Relaxed surfaces of Cu3NiTe4 (I-42m)

Miller indices refer to the conventional cell with roughly a = 5.8 Å, c = 11.6 Å. A slab's termination, or an adsorbate's site, needn't be the most stable one. Unless it was free, the lattice is the bulk crystal's, which may come from another functional.

A (112) slab (9 Cu, 3 Ni and 12 Te atoms), relaxed in r2SCAN with the first 8 atoms held:
24
Lattice="7.0778 0 0 0 8.2372 0 0 0 21.8619" pbc="T T F"
Cu 2.284 0 10.479
Cu 5.823 2.059 10.479
Ni 2.284 4.119 10.479
Cu 5.823 6.178 10.479
Te 3.427 2.115 11.297
Te 7.054 4.119 11.292
Te 3.427 6.122 11.297
Te 6.989 0 11.382
Te 2.433 0 7.961
Te 5.784 1.919 7.971
Te 2.279 4.119 8.002
Te 5.784 6.318 7.971
Cu 1.131 2.04 9.048
Cu 4.67 4.119 9.009
Cu 1.131 6.197 9.048
Ni 4.642 0 9.227
Ni 6.996 0 13.816
Cu 3.464 2.077 13.842
Cu 6.953 4.119 13.849
Cu 3.464 6.16 13.842
Te 4.674 0 14.438
Te 1.06 2.015 14.474
Te 1.06 6.222 14.474
Te 4.608 4.119 14.654

A (112) slab (9 Cu, 3 Ni and 12 Te atoms), relaxed in r2SCAN with the first 12 atoms held:
24
Lattice="7.0778 0 0 0 8.2372 0 0 0 21.8619" pbc="T T F"
Te 2.433 0 6.711
Te 5.784 1.919 6.721
Te 5.784 6.318 6.721
Te 2.279 4.119 6.752
Cu 1.131 2.04 7.798
Cu 4.67 4.119 7.759
Cu 1.131 6.197 7.798
Ni 4.642 0 7.977
Cu 2.284 0 9.229
Cu 5.823 2.059 9.229
Ni 2.284 4.119 9.229
Cu 5.823 6.178 9.229
Te 6.967 0 10.229
Te 3.415 2.11 10.168
Te 7.071 4.119 10.18
Te 3.415 6.127 10.168
Ni 6.988 0 12.657
Cu 3.458 2.082 12.701
Cu 6.927 4.119 12.722
Cu 3.458 6.155 12.701
Te 4.668 0 13.291
Te 1.049 2.014 13.318
Te 1.049 6.223 13.318
Te 4.589 4.119 13.553

A (112) slab (9 Cu, 3 Ni and 12 Te atoms), relaxed in r2SCAN with the first 12 atoms held:
24
Lattice="7.0778 0 0 0 8.2372 0 0 0 21.8619" pbc="T T F"
Te 4.608 4.119 5.958
Te 1.06 2.015 6.138
Te 1.06 6.222 6.138
Te 4.674 0 6.174
Ni 6.996 0 6.795
Cu 3.464 2.077 6.769
Cu 6.953 4.119 6.763
Cu 3.464 6.16 6.769
Te 6.989 0 9.229
Te 3.427 2.115 9.315
Te 7.054 4.119 9.32
Te 3.427 6.122 9.315
Cu 2.266 0 10.233
Cu 5.839 2.085 10.229
Cu 5.839 6.152 10.229
Ni 2.288 4.119 10.324
Ni 4.663 0 11.456
Cu 1.154 2.049 11.667
Cu 4.663 4.119 11.692
Cu 1.154 6.188 11.667
Te 2.457 0 12.726
Te 5.798 1.915 12.716
Te 5.798 6.322 12.716
Te 2.293 4.119 12.755

A (112) slab with H added as an adsorbate (9 Cu, 1 H, 3 Ni and 12 Te atoms), relaxed in r2SCAN with the first 12 atoms held:
25
Lattice="7.0778 0 0 0 8.2372 0 0 0 21.8619" pbc="T T F"
Te 2.433 0 6.711
Te 5.784 1.919 6.721
Te 5.784 6.318 6.721
Te 2.279 4.119 6.752
Cu 1.131 2.04 7.798
Cu 4.67 4.119 7.759
Cu 1.131 6.197 7.798
Ni 4.642 0 7.977
Cu 2.284 0 9.229
Cu 5.823 2.059 9.229
Ni 2.284 4.119 9.229
Cu 5.823 6.178 9.229
Te 3.419 2.104 10.177
Te 7.075 4.119 10.192
Te 3.419 6.133 10.177
Te 6.971 0 10.25
Ni 6.985 0 12.686
Cu 3.422 1.997 12.715
Cu 7.016 4.119 12.74
Cu 3.422 6.241 12.715
Te 4.693 0 13.427
Te 1.047 2.002 13.407
Te 1.047 6.236 13.407
Te 4.585 4.119 13.46
H 4.589 4.119 15.128

A (112) slab with H added as an adsorbate (9 Cu, 1 H, 3 Ni and 12 Te atoms), relaxed in r2SCAN with the first 12 atoms held:
25
Lattice="7.0778 0 0 0 8.2372 0 0 0 21.8619" pbc="T T F"
Te 2.433 0 6.711
Te 5.784 1.919 6.721
Te 5.784 6.318 6.721
Te 2.279 4.119 6.752
Cu 1.131 2.04 7.798
Cu 4.67 4.119 7.759
Cu 1.131 6.197 7.798
Ni 4.642 0 7.977
Cu 2.284 0 9.229
Cu 5.823 2.059 9.229
Ni 2.284 4.119 9.229
Cu 5.823 6.178 9.229
Te 3.426 2.113 10.168
Te 7.072 4.129 10.209
Te 3.415 6.119 10.161
Te 6.959 8.23 10.223
H 6.651 1.625 12.479
Ni 6.973 0.171 12.693
Cu 3.387 2.044 12.695
Cu 3.398 6.166 12.689
Cu 6.964 4.169 12.769
Te 0.997 6.324 13.334
Te 4.627 8.222 13.31
Te 4.566 4.112 13.434
Te 1.082 2.109 13.704

A (112) slab with O2H added as an adsorbate (9 Cu, 1 H, 3 Ni, 2 O and 12 Te atoms), relaxed in r2SCAN with the first 12 atoms held:
27
Lattice="7.0778 0 0 0 8.2372 0 0 0 21.8619" pbc="T T F"
Te 2.433 0 6.711
Te 5.784 1.919 6.721
Te 5.784 6.318 6.721
Te 2.279 4.119 6.752
Cu 1.131 2.04 7.798
Cu 4.67 4.119 7.759
Cu 1.131 6.197 7.798
Ni 4.642 0 7.977
Cu 2.284 0 9.229
Cu 5.823 2.059 9.229
Ni 2.284 4.119 9.229
Cu 5.823 6.178 9.229
Te 3.426 2.11 10.176
Te 7.065 4.12 10.199
Te 3.412 6.117 10.185
Te 6.971 8.236 10.239
Cu 3.471 2.06 12.709
Cu 6.866 4.136 12.744
Cu 3.406 6.116 12.724
Ni 6.937 8.188 12.689
Te 1.005 1.991 13.28
Te 4.628 8.201 13.339
Te 1.01 6.206 13.402
Te 4.548 4.089 13.639
O 1.052 1.902 15.32
O 1.474 3.168 15.846
H 2.43 3.031 15.947
